Relaxed point defects in SnS (Cmcm)

Each is one defect in a periodic cell, named by the atoms that it adds and removes. Nearby atoms may have rearranged, and its site needn't be the most stable one. Unless it was free, the lattice is the bulk crystal's, which may come from another functional.

As in place of one Sn atom (AsS24Sn23, charge +1), loosely relaxed in r2SCAN+rVV10:
48
Lattice="0 -11.5654 0 -6.0933 -5.7827 8.126 -6.0933 -5.7827 -8.126" pbc="T T T"
As -6.551 -15.594 -7.111
S -6.077 -13.397 -7.112
S -8.035 -15.548 -5.269
S -6.099 -9.703 -5.066
Sn -5.79 -7.148 -5.103
S -4.111 -3.954 -5.062
Sn -7.918 -12.936 -4.963
S -8.073 -19.203 -3.056
Sn -4.416 -10.208 -3.087
Sn -2.355 -4.396 -3.092
Sn -6.326 -15.952 -3.027
S -6.074 -13.391 -3.043
Sn -8.443 -10.176 -3.009
S -3.976 -7.661 -3.001
Sn -1.826 -7.155 -1.129
Sn -9.823 -18.748 -1.033
S -8.156 -15.517 -1.013
Sn -7.82 -12.96 -0.986
Sn -3.737 -12.966 -1.008
S -10.201 -9.736 -1.04
S -6.144 -9.733 -1.03
Sn -5.806 -7.18 -1.001
S -4.109 -3.965 -1.03
S -1.945 -9.766 -0.821
Sn -6.428 -15.98 1.013
Sn -10.425 -15.939 1.015
S -10.117 -13.38 1.009
S -6.038 -13.423 1.013
Sn -8.491 -10.221 1.011
Sn -4.433 -10.205 1.014
S -8.082 -7.67 1.01
S -4.054 -7.632 1.013
Sn -2.383 -4.445 1.011
S -1.945 -1.899 1.013
S -8.151 -15.518 3.043
Sn -7.821 -12.963 3.019
Sn -3.737 -12.966 3.039
Sn -5.805 -7.181 3.033
Sn -9.825 -18.747 3.064
S -6.148 -9.732 3.059
S -4.108 -3.965 3.064
S -3.977 -7.661 5.025
S -8.073 -19.206 5.082
Sn -6.322 -15.948 5.056
S -6.075 -13.386 5.067
Sn -4.42 -10.209 5.104
S -6.096 -9.708 7.096
Sn -5.801 -7.152 7.134

As in place of one Sn atom (AsS24Sn23, charge -1), relaxed in r2SCAN+rVV10:
48
Lattice="0 -11.5654 0 -6.0933 -5.7827 8.126 -6.0933 -5.7827 -8.126" pbc="T T T"
As -6.48 -15.961 -7.12
S -6.01 -12.95 -7.112
S -7.966 -15.556 -5.361
Sn -5.918 -7.086 -5.274
Sn -7.803 -12.925 -5.153
S -6.191 -9.745 -5.133
S -4.13 -3.991 -5.091
S -6.059 -13.388 -3.055
Sn -4.461 -10.196 -3.128
Sn -2.376 -4.414 -3.088
S -8.113 -19.206 -3.044
Sn -6.341 -15.955 -3.045
Sn -8.469 -10.195 -3.012
S -3.98 -7.707 -3.009
Sn -3.811 -12.975 -1.094
Sn -5.748 -7.211 -1.052
S -4.124 -3.97 -1.061
Sn -9.877 -18.782 -0.98
S -8.144 -15.543 -1.048
Sn -7.875 -12.996 -1.039
S -10.221 -9.777 -1.001
S -6.131 -9.747 -1.021
Sn -1.699 -7.133 -0.936
S -1.879 -9.763 -0.744
S -8.098 -19.249 1.013
Sn -10.6 -16.089 1.013
Sn -6.435 -15.984 1.013
S -10.191 -13.39 1.015
S -6.089 -13.432 1.012
S -1.967 -13.375 1.015
Sn -8.484 -10.24 1.014
Sn -4.342 -10.202 1.017
S -4.038 -7.629 1.011
Sn -2.267 -4.374 1.012
Sn -9.875 -18.779 3.015
S -8.139 -15.544 3.082
Sn -7.875 -12.998 3.073
Sn -3.809 -12.969 3.132
S -6.134 -9.751 3.052
Sn -5.747 -7.216 3.086
S -4.123 -3.964 3.091
S -3.968 -7.713 5.023
S -8.115 -19.208 5.069
Sn -6.337 -15.952 5.069
S -6.056 -13.384 5.081
Sn -4.464 -10.198 5.15
S -6.187 -9.742 7.163
Sn -5.933 -7.071 7.33

As in place of one Sn atom (AsS24Sn23, atomic moments summing to 0.5 μB), loosely relaxed in r2SCAN+rVV10:
48
Lattice="0 -11.5654 0 -6.0933 -5.7827 8.126 -6.0933 -5.7827 -8.126" pbc="T T T"
As -6.592 -15.85 -7.115
S -6.032 -13.192 -7.114
S -8.034 -15.563 -5.312
Sn -7.814 -12.931 -5.114
S -6.145 -9.746 -5.096
Sn -5.828 -7.156 -5.143
S -4.134 -3.969 -5.066
S -8.104 -19.207 -3.055
S -6.077 -13.402 -3.066
Sn -4.417 -10.197 -3.099
Sn -2.371 -4.411 -3.079
Sn -6.333 -15.956 -3.024
Sn -8.462 -10.193 -3.022
S -3.996 -7.673 -3.01
Sn -9.87 -18.763 -0.985
S -8.157 -15.528 -1.027
Sn -7.839 -12.979 -1.022
Sn -3.764 -12.957 -1.046
S -10.224 -9.751 -1.031
S -6.149 -9.733 -1.035
Sn -5.787 -7.185 -1.026
Sn -1.708 -7.142 -0.972
S -4.133 -3.95 -1.04
S -1.943 -9.774 -0.786
S -8.11 -19.239 1.014
Sn -10.512 -16.03 1.014
Sn -6.437 -15.985 1.013
S -10.15 -13.409 1.014
S -6.076 -13.43 1.012
S -1.956 -13.419 1.007
Sn -8.512 -10.22 1.012
Sn -4.408 -10.208 1.013
S -4.068 -7.641 1.012
Sn -2.354 -4.399 1.012
Sn -9.869 -18.763 3.022
S -8.151 -15.529 3.061
Sn -7.836 -12.979 3.056
Sn -3.761 -12.955 3.082
S -6.147 -9.733 3.067
Sn -5.787 -7.184 3.06
S -4.131 -3.949 3.069
S -3.987 -7.676 5.025
S -8.106 -19.208 5.079
Sn -6.33 -15.957 5.051
S -6.074 -13.4 5.09
Sn -4.416 -10.196 5.125
S -6.142 -9.748 7.127
Sn -5.844 -7.156 7.196

As in place of one Sn atom (AsS24Sn23, charge +1), relaxed in HSE06:
48
Lattice="0 -11.5654 0 -6.0933 -5.7827 8.126 -6.0933 -5.7827 -8.126" pbc="T T T"
As -6.572 -15.587 -7.111
S -6.076 -13.412 -7.114
S -8.034 -15.537 -5.291
S -6.098 -9.708 -5.071
Sn -5.783 -7.165 -5.096
S -4.112 -3.944 -5.057
Sn -7.906 -12.94 -4.962
S -8.078 -19.208 -3.052
Sn -4.428 -10.196 -3.086
Sn -2.357 -4.388 -3.099
Sn -6.327 -15.94 -3.016
S -6.074 -13.39 -3.049
Sn -8.446 -10.17 -3.003
S -3.969 -7.665 -2.986
Sn -1.811 -7.157 -1.13
Sn -9.817 -18.756 -1.025
S -8.158 -15.517 -1.01
Sn -7.809 -12.972 -0.987
Sn -3.729 -12.974 -1.009
S -10.203 -9.726 -1.043
S -6.152 -9.729 -1.032
Sn -5.799 -7.188 -0.99
S -4.109 -3.96 -1.032
S -1.941 -9.752 -0.802
S -8.083 -19.232 1.012
Sn -6.432 -15.972 1.013
Sn -10.421 -15.936 1.012
S -10.118 -13.391 1.01
S -6.043 -13.429 1.012
Sn -8.5 -10.206 1.011
Sn -4.442 -10.194 1.013
S -4.059 -7.635 1.014
Sn -2.394 -4.436 1.012
S -1.943 -1.906 1.012
S -8.157 -15.519 3.042
Sn -7.809 -12.973 3.019
Sn -3.727 -12.974 3.039
Sn -5.799 -7.188 3.022
Sn -9.82 -18.757 3.055
S -6.154 -9.729 3.062
S -4.11 -3.96 3.065
Sn -6.323 -15.937 5.041
S -3.971 -7.665 5.009
S -8.079 -19.21 5.078
S -6.074 -13.387 5.075
Sn -4.428 -10.196 5.108
S -6.098 -9.714 7.102
Sn -5.794 -7.169 7.129

As in place of one Sn atom (AsS24Sn23, atomic moments summing to 0.5 μB), loosely relaxed in HSE06:
48
Lattice="0 -11.5654 0 -6.0933 -5.7827 8.126 -6.0933 -5.7827 -8.126" pbc="T T T"
As -6.598 -15.833 -7.117
S -6.031 -13.179 -7.113
S -8.013 -15.547 -5.341
Sn -7.79 -12.926 -5.119
S -6.152 -9.741 -5.11
Sn -5.819 -7.161 -5.142
S -4.132 -3.973 -5.074
S -8.096 -19.214 -3.065
S -6.066 -13.389 -3.065
Sn -4.456 -10.193 -3.115
Sn -2.374 -4.402 -3.094
Sn -6.333 -15.939 -3.019
Sn -8.465 -10.184 -3.006
S -4.016 -7.677 -3.026
Sn -9.854 -18.776 -0.987
S -8.158 -15.523 -1.035
Sn -7.834 -12.988 -1.018
Sn -3.753 -12.976 -1.044
S -10.223 -9.755 -1.02
S -6.154 -9.724 -1.035
Sn -5.776 -7.186 -1.026
Sn -1.685 -7.136 -0.967
S -4.133 -3.965 -1.047
S -1.922 -9.756 -0.762
S -8.099 -19.245 1.014
Sn -10.525 -16.038 1.013
Sn -6.45 -15.968 1.014
S -10.154 -13.445 1.015
S -6.08 -13.426 1.012
Sn -8.518 -10.219 1.013
Sn -4.423 -10.2 1.013
S -4.062 -7.634 1.013
Sn -2.376 -4.407 1.012
S -1.973 -1.877 1.008
Sn -9.853 -18.778 3.025
S -8.157 -15.523 3.069
Sn -7.83 -12.988 3.051
Sn -3.75 -12.974 3.08
S -6.155 -9.725 3.065
Sn -5.775 -7.189 3.061
S -4.131 -3.963 3.077
Sn -6.329 -15.939 5.045
S -4.01 -7.678 5.043
S -8.098 -19.215 5.09
S -6.06 -13.388 5.09
Sn -4.453 -10.191 5.14
S -6.15 -9.744 7.139
Sn -5.834 -7.162 7.197

As in place of one Sn atom (AsS24Sn23, charge -1), relaxed in HSE06:
48
Lattice="0 -11.5654 0 -6.0933 -5.7827 8.126 -6.0933 -5.7827 -8.126" pbc="T T T"
As -6.492 -15.964 -7.121
S -6.016 -12.939 -7.112
S -7.954 -15.543 -5.375
Sn -5.923 -7.1 -5.271
Sn -7.782 -12.928 -5.158
S -6.189 -9.747 -5.135
S -4.127 -3.987 -5.08
S -6.054 -13.389 -3.055
Sn -4.466 -10.186 -3.133
Sn -2.382 -4.409 -3.084
S -8.116 -19.215 -3.048
Sn -6.338 -15.943 -3.045
Sn -8.473 -10.191 -3.015
S -3.985 -7.709 -3.005
Sn -3.807 -12.988 -1.102
Sn -5.739 -7.208 -1.051
S -4.126 -3.97 -1.055
Sn -9.869 -18.793 -0.973
S -8.145 -15.535 -1.049
Sn -7.864 -13.001 -1.041
S -10.219 -9.772 -1.012
S -6.133 -9.735 -1.026
Sn -1.679 -7.134 -0.93
S -1.864 -9.745 -0.733
Sn -10.619 -16.098 1.01
Sn -6.444 -15.971 1.012
S -10.207 -13.398 1.017
S -6.094 -13.433 1.011
S -1.96 -13.393 1.012
Sn -8.502 -10.23 1.013
Sn -4.348 -10.199 1.015
S -8.098 -7.687 1.015
S -4.036 -7.638 1.013
Sn -2.286 -4.381 1.012
Sn -9.867 -18.791 3.01
S -8.143 -15.536 3.083
Sn -7.861 -13 3.074
Sn -3.804 -12.982 3.14
S -6.135 -9.736 3.056
Sn -5.736 -7.21 3.086
S -4.126 -3.966 3.086
S -3.969 -7.716 5.012
S -8.116 -19.216 5.074
Sn -6.333 -15.943 5.068
S -6.05 -13.388 5.081
Sn -4.471 -10.187 5.162
S -6.191 -9.745 7.166
Sn -5.939 -7.086 7.333
